Relaxed structures: F-43m GaP(110) on Pm-3m BaZrO3(100)

5 cells of GaP(110) on 6 of BaZrO3(100), with [1-11] along [012]; the film is strained by +3.6% and −2.4% in the plane and −0.8% along its normal. The learned potential PET-MAD placed the film on the substrate, for up to three pairs of terminations. DFT then relaxed up to 6 Å on each side of the interface, with the rest of the substrate held and the rest of the film rigid, and the same atoms of each slab alone.

The interface (30 Ba, 50 Ga, 90 O, 50 P and 30 Zr atoms), relaxed in r2SCAN+rVV10:
250
Lattice="4.1947 8.3894 0 -8.3894 8.3894 0 0 0 51.84" pbc="T T F"
O -2.106 6.287 6.547
O 2.089 6.287 6.547
O -6.301 10.481 6.547
O -2.106 10.481 6.547
O 2.089 10.481 6.547
O -2.106 14.676 6.547
Ba -4.188 4.197 6.697
Ba 0.007 4.197 6.697
Ba -8.383 8.392 6.697
Ba -4.188 8.392 6.697
Ba 0.007 8.392 6.697
Ba -4.188 12.586 6.697
Zr -2.097 2.097 8.588
O -0.001 2.091 8.614
O -2.099 4.192 8.614
O 2.095 4.192 8.614
Zr -6.291 6.291 8.588
O -4.196 6.285 8.614
Zr -2.097 6.291 8.588
O -0.001 6.285 8.614
Zr 2.098 6.291 8.588
O -6.294 8.387 8.614
O -2.1 8.387 8.614
O 2.095 8.387 8.614
Zr -6.291 10.486 8.588
O -4.196 10.48 8.614
Zr -2.097 10.486 8.588
O -0.001 10.48 8.614
O -2.099 12.582 8.614
O -4.196 14.675 8.614
O -2.098 6.29 10.739
O 2.097 6.29 10.739
O -6.292 10.485 10.739
O -2.098 10.485 10.739
O 2.097 10.485 10.739
O -2.098 14.68 10.739
Ba 0 -0.001 10.762
Ba -4.195 4.194 10.762
Ba 0 4.194 10.762
Ba -4.194 8.389 10.762
Ba 0 8.389 10.762
Ba -4.194 12.583 10.762
Zr -2.097 2.097 12.829
O 0 2.097 12.829
O -2.097 4.195 12.829
O 2.097 4.195 12.829
Zr -6.292 6.292 12.829
O -4.195 6.292 12.829
Zr -2.097 6.292 12.829
O 0 6.292 12.829
Zr 2.097 6.292 12.829
O -6.292 8.389 12.829
O -2.097 8.389 12.829
O 2.097 8.389 12.829
Zr -6.292 10.487 12.829
O -4.195 10.487 12.829
Zr -2.097 10.487 12.829
O 0 10.487 12.829
O -2.097 12.584 12.829
O -4.195 14.681 12.829
Ba 0 0 14.926
O -2.097 2.097 14.926
Ba -4.195 4.195 14.926
Ba 0 4.195 14.926
O -6.292 6.292 14.926
O -2.097 6.292 14.926
O 2.097 6.292 14.926
Ba -4.195 8.389 14.926
Ba 0 8.389 14.926
O -6.292 10.487 14.926
O -2.097 10.487 14.926
Ba -4.195 12.584 14.926
Zr -2.097 2.097 17.023
O 0 2.097 17.023
O -2.097 4.195 17.023
O 2.097 4.195 17.023
Zr -6.292 6.292 17.023
O -4.195 6.292 17.023
Zr -2.097 6.292 17.023
O 0 6.292 17.023
Zr 2.097 6.292 17.023
O -6.292 8.389 17.023
O -2.097 8.389 17.023
O 2.097 8.389 17.023
Zr -6.292 10.487 17.023
O -4.195 10.487 17.023
Zr -2.097 10.487 17.023
O 0 10.487 17.023
O -2.097 12.584 17.023
O -4.195 14.681 17.023
Ba 0 0 19.12
O -2.097 2.097 19.12
Ba -4.195 4.195 19.12
Ba 0 4.195 19.12
O -6.292 6.292 19.12
O -2.097 6.292 19.12
O 2.097 6.292 19.12
Ba -4.195 8.389 19.12
Ba 0 8.389 19.12
O -6.292 10.487 19.12
O -2.097 10.487 19.12
Ba -4.195 12.584 19.12
O -0.005 2.098 21.114
O -2.112 12.581 21.094
Zr -2.085 2.101 21.212
O -2.106 4.198 21.221
O -4.193 6.306 21.157
Zr -2.097 6.304 21.181
O 0.002 6.27 21.202
Zr 2.106 6.291 21.201
O -2.081 8.41 21.211
O 2.079 8.394 21.188
Zr -6.31 10.481 21.206
Zr -2.1 10.507 21.218
O -6.263 12.579 21.18
O -4.179 14.704 21.208
Zr -2.09 14.66 21.199
O -6.29 8.378 21.285
O -4.213 10.462 21.256
O 0.006 10.51 21.264
Ba -4.16 4.186 23.329
Ba 0.02 4.26 23.276
O -2.157 6.332 23.265
O 2.146 6.275 23.284
Ba -4.166 8.365 23.31
Ba 0.049 8.377 23.338
Ba 4.127 8.359 23.308
O -6.546 10.593 23.338
O -2.146 10.7 23.348
Ba -4.234 12.599 23.335
O -1.994 14.388 23.328
O -1.92 2.073 23.363
O -6.338 8.387 24.899
O -1.996 4.188 25.081
O 0.031 6.353 25.051
O -4.146 14.652 25.092
Zr -2.05 6.234 25.245
O -2.07 8.407 25.203
O 2.041 8.418 25.244
O -4.266 10.505 25.2
O -0.03 10.501 25.207
O 2.041 4.161 25.335
O -4.141 6.321 25.304
Zr 2.12 6.279 25.349
Zr -6.273 6.388 25.289
Zr -6.271 10.48 25.317
Zr -2.108 10.362 25.362
Zr 2.012 10.498 25.389
O -2.022 12.73 26.04
O -0.08 1.858 26.148
Ga 0.051 0.902 27.797
P -3.413 3.632 27.865
P -0.19 5.447 27.884
P 3.088 7.192 27.871
P -6.039 8.743 27.858
Ga -1.543 12.455 27.855
P -2.629 10.395 28.073
Ga -4.858 10.623 28.441
Ga -2.386 5.554 28.541
Ga 0.909 7.359 28.514
P -2.28 13.862 29.712
P -0.617 2.102 29.797
Ga -4.588 14.352 29.76
Ga 0.369 4.213 29.852
Ga -5.515 7.608 29.865
Ga 1.289 10.988 29.895
P -5.684 12.253 29.864
P -3.195 7.175 29.955
P 0.205 8.91 30.02
Ga -2.082 9.236 29.981
Ga -1.698 12.668 31.723
Ga -0.012 0.897 31.753
P -3.577 3.812 31.807
P -0.203 5.472 31.793
Ga -2.518 5.898 31.842
P 3.192 7.144 31.761
Ga 0.881 7.561 31.847
P -6.091 8.848 31.794
P -2.74 10.547 31.819
Ga -5.053 10.964 31.795
P -0.628 2.137 33.699
Ga 0.415 4.245 33.699
P -3.145 7.171 33.699
Ga -5.457 7.6 33.699
P 0.211 8.849 33.699
Ga -2.102 9.278 33.699
Ga 1.254 10.956 33.699
P -5.661 12.204 33.699
P -2.306 13.882 33.699
Ga -4.618 14.312 33.699
Ga -0.004 0.889 35.606
P -3.564 3.815 35.606
P -0.208 5.493 35.606
Ga -2.521 5.923 35.606
P 3.147 7.171 35.606
Ga 0.835 7.6 35.606
P -6.081 8.849 35.606
P -2.725 10.527 35.606
Ga -5.038 10.956 35.606
Ga -1.682 12.634 35.606
P -0.628 2.137 37.512
Ga 0.415 4.245 37.513
P -3.145 7.171 37.512
Ga -5.457 7.6 37.513
P 0.211 8.849 37.512
Ga -2.102 9.278 37.513
Ga 1.254 10.956 37.513
P -5.661 12.204 37.512
P -2.306 13.882 37.512
Ga -4.618 14.312 37.513
Ga -0.004 0.889 39.419
P -3.564 3.815 39.419
P -0.208 5.493 39.419
Ga -2.521 5.923 39.419
P 3.147 7.171 39.419
Ga 0.835 7.6 39.419
P -6.081 8.849 39.419
P -2.725 10.527 39.419
Ga -5.038 10.956 39.419
Ga -1.682 12.634 39.419
P -0.617 2.119 41.336
Ga 0.423 4.235 41.302
P -3.134 7.153 41.336
Ga -5.45 7.591 41.302
P 0.222 8.831 41.336
Ga -2.094 9.269 41.302
Ga 1.262 10.947 41.302
P -5.651 12.187 41.336
P -2.295 13.864 41.336
Ga -4.611 14.303 41.302
P -3.567 3.825 43.215
P -0.211 5.503 43.215
P 3.145 7.181 43.215
P -6.083 8.858 43.215
P -2.728 10.536 43.215
Ga -0.003 0.894 43.298
Ga -2.52 5.928 43.298
Ga 0.836 7.606 43.298
Ga -5.037 10.962 43.298
Ga -1.681 12.639 43.298
Ga 0.588 3.908 44.703
Ga -5.285 7.264 44.703
Ga -1.929 8.941 44.703
Ga 1.427 10.619 44.703
Ga -4.446 13.975 44.703
P -0.567 2.021 45.313
P -3.083 7.054 45.313
P 0.272 8.732 45.313
P -5.6 12.088 45.313
P -2.245 13.766 45.313

The strained slab of F-43m GaP(110) alone (50 Ga and 50 P atoms), relaxed in r2SCAN+rVV10:
100
Lattice="4.1947 8.3894 0 -8.3894 8.3894 0 0 0 30.72" pbc="T T F"
P -3.504 3.702 6.606
P -0.148 5.38 6.606
P 3.208 7.057 6.606
P -6.021 8.735 6.606
P -2.665 10.413 6.606
Ga 0.166 0.554 7.216
Ga -2.35 5.589 7.216
Ga 1.007 7.267 7.216
Ga -4.867 10.622 7.216
Ga -1.511 12.3 7.216
Ga 0.415 4.253 8.622
Ga -5.458 7.608 8.621
Ga -2.102 9.286 8.622
Ga 1.254 10.964 8.622
Ga -4.619 14.32 8.622
P -0.631 2.149 8.704
P -3.148 7.182 8.705
P 0.208 8.86 8.705
P -5.665 12.216 8.704
P -2.31 13.894 8.704
Ga 0.002 0.881 10.618
P -3.555 3.8 10.585
P -0.2 5.478 10.585
Ga -2.514 5.914 10.618
P 3.157 7.156 10.585
Ga 0.841 7.592 10.618
P -6.072 8.835 10.583
P -2.717 10.512 10.585
Ga -5.03 10.949 10.618
Ga -1.676 12.626 10.617
P -0.63 2.14 12.501
Ga 0.413 4.247 12.501
P -3.147 7.174 12.501
Ga -5.459 7.603 12.501
P 0.209 8.852 12.501
Ga -2.103 9.281 12.501
Ga 1.252 10.959 12.501
P -5.663 12.207 12.501
P -2.308 13.885 12.501
Ga -4.62 14.315 12.501
Ga -0.006 0.892 14.408
P -3.566 3.818 14.407
P -0.21 5.496 14.407
Ga -2.523 5.925 14.408
P 3.146 7.174 14.407
Ga 0.833 7.603 14.408
P -6.083 8.852 14.407
P -2.727 10.529 14.407
Ga -5.04 10.959 14.408
Ga -1.684 12.637 14.408
P -0.63 2.14 16.314
Ga 0.413 4.247 16.314
P -3.147 7.174 16.314
Ga -5.459 7.603 16.314
P 0.209 8.852 16.314
Ga -2.103 9.281 16.314
Ga 1.252 10.959 16.314
P -5.663 12.207 16.314
P -2.308 13.885 16.314
Ga -4.62 14.315 16.314
Ga -0.006 0.892 18.221
P -3.566 3.818 18.22
P -0.21 5.496 18.22
Ga -2.523 5.925 18.221
P 3.146 7.174 18.22
Ga 0.833 7.603 18.221
P -6.083 8.852 18.22
P -2.727 10.529 18.22
Ga -5.04 10.959 18.221
Ga -1.684 12.637 18.221
P -0.619 2.122 20.137
Ga 0.421 4.238 20.104
P -3.136 7.156 20.137
Ga -5.451 7.594 20.104
P 0.22 8.834 20.137
Ga -2.096 9.272 20.104
Ga 1.26 10.949 20.104
P -5.653 12.189 20.137
P -2.297 13.867 20.137
Ga -4.612 14.305 20.104
P -3.568 3.828 22.017
P -0.213 5.505 22.017
P 3.143 7.183 22.017
P -6.085 8.861 22.017
P -2.729 10.539 22.017
Ga -0.005 0.897 22.1
Ga -2.522 5.931 22.1
Ga 0.834 7.609 22.1
Ga -5.038 10.964 22.1
Ga -1.683 12.642 22.1
Ga 0.586 3.911 23.505
Ga -5.287 7.266 23.505
Ga -1.931 8.944 23.505
Ga 1.425 10.622 23.505
Ga -4.448 13.978 23.505
P -0.568 2.024 24.114
P -3.085 7.057 24.114
P 0.271 8.735 24.114
P -5.602 12.091 24.114
P -2.246 13.769 24.114

The interface (30 Ba, 50 Ga, 90 O, 50 P and 30 Zr atoms), relaxed in r2SCAN+rVV10:
250
Lattice="4.1947 8.3894 0 -8.3894 8.3894 0 0 0 53.76" pbc="T T F"
O 0.002 2.095 7.249
O -4.192 6.289 7.249
O 0.002 6.289 7.249
O -4.192 10.484 7.249
O 0.002 10.484 7.249
O -4.192 14.679 7.249
O -2.094 4.192 7.25
Zr -2.099 6.288 7.277
Zr 2.095 6.288 7.277
O -6.289 8.387 7.25
O -2.094 8.387 7.25
O 2.101 8.387 7.25
Zr -6.294 10.483 7.277
Zr -2.099 10.483 7.277
Zr 2.096 10.483 7.277
O -6.289 12.582 7.25
O -2.094 12.582 7.25
Zr -2.099 14.677 7.277
Ba -0.002 4.192 9.184
Ba -4.197 8.387 9.184
Ba -0.002 8.387 9.184
Ba 4.193 8.387 9.184
Ba -4.197 12.581 9.184
Ba -0.002 12.581 9.184
O -2.095 2.096 9.26
O -6.29 6.29 9.26
O -2.095 6.29 9.26
O 2.1 6.29 9.26
O -6.29 10.485 9.26
O -2.095 10.485 9.26
O 0.001 2.095 11.37
O -2.094 4.194 11.372
O -4.193 6.289 11.37
Zr -2.1 6.291 11.379
O 0.001 6.289 11.37
Zr 2.095 6.291 11.379
O -6.289 8.388 11.372
O -2.094 8.388 11.372
O 2.1 8.388 11.372
Zr -6.294 10.486 11.379
O -4.193 10.484 11.37
Zr -2.1 10.486 11.379
O 0.001 10.484 11.37
Zr 2.095 10.486 11.379
O -6.289 12.583 11.372
O -2.094 12.583 11.372
O -4.193 14.679 11.37
Zr -2.1 14.68 11.379
Ba 0 0 13.455
O -2.097 2.097 13.455
Ba -4.195 4.195 13.455
Ba 0 4.195 13.455
O -6.292 6.292 13.455
O -2.097 6.292 13.455
O 2.097 6.292 13.455
Ba -4.195 8.389 13.455
Ba 0 8.389 13.455
O -6.292 10.487 13.455
O -2.097 10.487 13.455
Ba -4.195 12.584 13.455
Zr -2.097 2.097 15.552
O 0 2.097 15.552
O -2.097 4.195 15.552
O 2.097 4.195 15.552
Zr -6.292 6.292 15.552
O -4.195 6.292 15.552
Zr -2.097 6.292 15.552
O 0 6.292 15.552
Zr 2.097 6.292 15.552
O -6.292 8.389 15.552
O -2.097 8.389 15.552
O 2.097 8.389 15.552
Zr -6.292 10.487 15.552
O -4.195 10.487 15.552
Zr -2.097 10.487 15.552
O 0 10.487 15.552
O -2.097 12.584 15.552
O -4.195 14.681 15.552
Ba 0 0 17.649
O -2.097 2.097 17.649
Ba -4.195 4.195 17.649
Ba 0 4.195 17.649
O -6.292 6.292 17.649
O -2.097 6.292 17.649
O 2.097 6.292 17.649
Ba -4.195 8.389 17.649
Ba 0 8.389 17.649
O -6.292 10.487 17.649
O -2.097 10.487 17.649
Ba -4.195 12.584 17.649
Zr -2.097 2.097 19.747
O 0 2.097 19.747
O -2.097 4.195 19.747
O 2.097 4.195 19.747
Zr -6.292 6.292 19.747
O -4.195 6.292 19.747
Zr -2.097 6.292 19.747
O 0 6.292 19.747
Zr 2.097 6.292 19.747
O -6.292 8.389 19.747
O -2.097 8.389 19.747
O 2.097 8.389 19.747
Zr -6.292 10.487 19.747
O -4.195 10.487 19.747
Zr -2.097 10.487 19.747
O 0 10.487 19.747
O -2.097 12.584 19.747
O -4.195 14.681 19.747
Ba 0.001 0.005 21.815
O -2.098 2.109 21.825
Ba -4.193 4.198 21.813
Ba 0.001 4.196 21.816
O -6.319 6.324 21.827
O -2.103 6.32 21.85
O 2.102 6.256 21.846
Ba -4.197 8.39 21.817
Ba -0.002 8.387 21.818
O -2.08 10.435 21.845
O -6.272 10.496 21.849
Ba -4.201 12.582 21.818
O -2.096 12.586 23.809
O 0.022 2.106 23.921
O -2.112 4.189 23.935
O -4.197 6.323 23.916
O -0.017 6.287 23.921
O 2.104 8.387 23.856
O -4.184 10.465 23.938
Zr -2.102 6.297 23.999
Zr 2.082 6.302 23.99
O -6.31 8.382 23.979
Zr -6.275 10.487 24
Zr -2.1 10.499 23.986
O 0.005 10.47 23.989
Zr 2.1 10.482 23.961
O -6.276 12.59 24.026
O -4.211 14.684 24.02
Zr -2.11 14.674 23.962
O -2.084 8.398 24.085
Ba -0.029 4.179 25.841
Ba -0.031 0.038 25.873
Ba -4.234 4.235 25.853
Ba -4.242 8.345 25.906
Ba 0.045 8.422 25.922
Ba -4.143 12.582 25.93
O 1.94 6.467 26.037
O 2.221 10.352 25.982
O -2.12 10.748 26.029
O -2.031 14.521 25.988
O -2.135 6.18 26.056
O -6.224 10.426 26.053
P -2.683 9.527 28.94
P -6.014 7.873 28.989
P 0.697 11.212 28.955
P -5.126 14.569 28.954
P -0.127 4.5 29.083
Ga -2.362 4.76 29.508
Ga 1.057 6.405 29.53
Ga -1.525 11.423 29.509
Ga -4.891 9.786 29.564
Ga -4.004 16.447 29.651
Ga -5.447 6.727 30.985
P 0.211 7.993 31.021
Ga -2.12 8.424 30.967
Ga 1.249 10.105 30.987
P -2.292 13.006 31.045
Ga -4.59 13.475 31.002
P -0.632 1.276 31.088
Ga 0.442 3.364 31.053
P -3.14 6.309 31.052
P -5.639 11.365 31.082
P -6.058 7.956 32.947
P -2.695 9.632 32.95
P -0.191 4.614 32.968
Ga -2.507 5.042 32.974
Ga 0.846 6.732 32.964
Ga -8.374 8.39 32.996
Ga -5.008 10.071 32.983
P 0.65 11.317 32.95
Ga -1.664 11.751 32.974
P -5.227 14.675 32.958
P -0.614 1.263 34.871
Ga 0.429 3.371 34.872
P -3.131 6.297 34.871
Ga -5.443 6.726 34.872
P 0.225 7.975 34.871
Ga -2.087 8.404 34.872
Ga 1.268 10.082 34.872
P -5.647 11.331 34.871
P -2.292 13.008 34.871
Ga -4.604 13.438 34.872
P -0.194 4.619 36.778
Ga -2.507 5.048 36.778
Ga 0.849 6.726 36.778
P -6.067 7.975 36.778
Ga -8.379 8.404 36.778
P -2.711 9.653 36.778
Ga -5.024 10.082 36.778
P 0.645 11.331 36.778
Ga -1.668 11.76 36.778
P -5.228 14.686 36.778
P -0.614 1.263 38.684
Ga 0.429 3.371 38.685
P -3.131 6.297 38.684
Ga -5.443 6.726 38.685
P 0.225 7.975 38.684
Ga -2.087 8.404 38.685
Ga 1.268 10.082 38.685
P -5.647 11.331 38.684
P -2.292 13.008 38.684
Ga -4.604 13.438 38.685
P -0.194 4.619 40.591
Ga -2.507 5.048 40.591
Ga 0.849 6.726 40.591
P -6.067 7.975 40.591
Ga -8.379 8.404 40.591
P -2.711 9.653 40.591
Ga -5.024 10.082 40.591
P 0.645 11.331 40.591
Ga -1.668 11.76 40.591
P -5.228 14.686 40.591
P -0.603 1.245 42.508
Ga 0.437 3.361 42.474
P -3.12 6.279 42.508
Ga -5.435 6.717 42.474
P 0.236 7.957 42.508
Ga -2.08 8.395 42.474
Ga 1.276 10.073 42.474
P -5.637 11.312 42.508
P -2.281 12.99 42.508
Ga -4.596 13.428 42.474
P -0.197 4.629 44.388
P -6.069 7.984 44.388
P -2.713 9.662 44.388
P 0.642 11.34 44.388
P -5.23 14.696 44.388
Ga 0.011 0.02 44.47
Ga -2.506 5.054 44.47
Ga 0.85 6.732 44.47
Ga -5.022 10.088 44.47
Ga -1.667 11.765 44.47
Ga 0.602 3.034 45.875
Ga -5.271 6.39 45.875
Ga -1.915 8.068 45.875
Ga 1.441 9.745 45.875
Ga -4.432 13.101 45.875
P -0.552 1.147 46.485
P -3.069 6.181 46.485
P 0.286 7.858 46.485
P -5.586 11.214 46.485
P -2.23 12.892 46.485
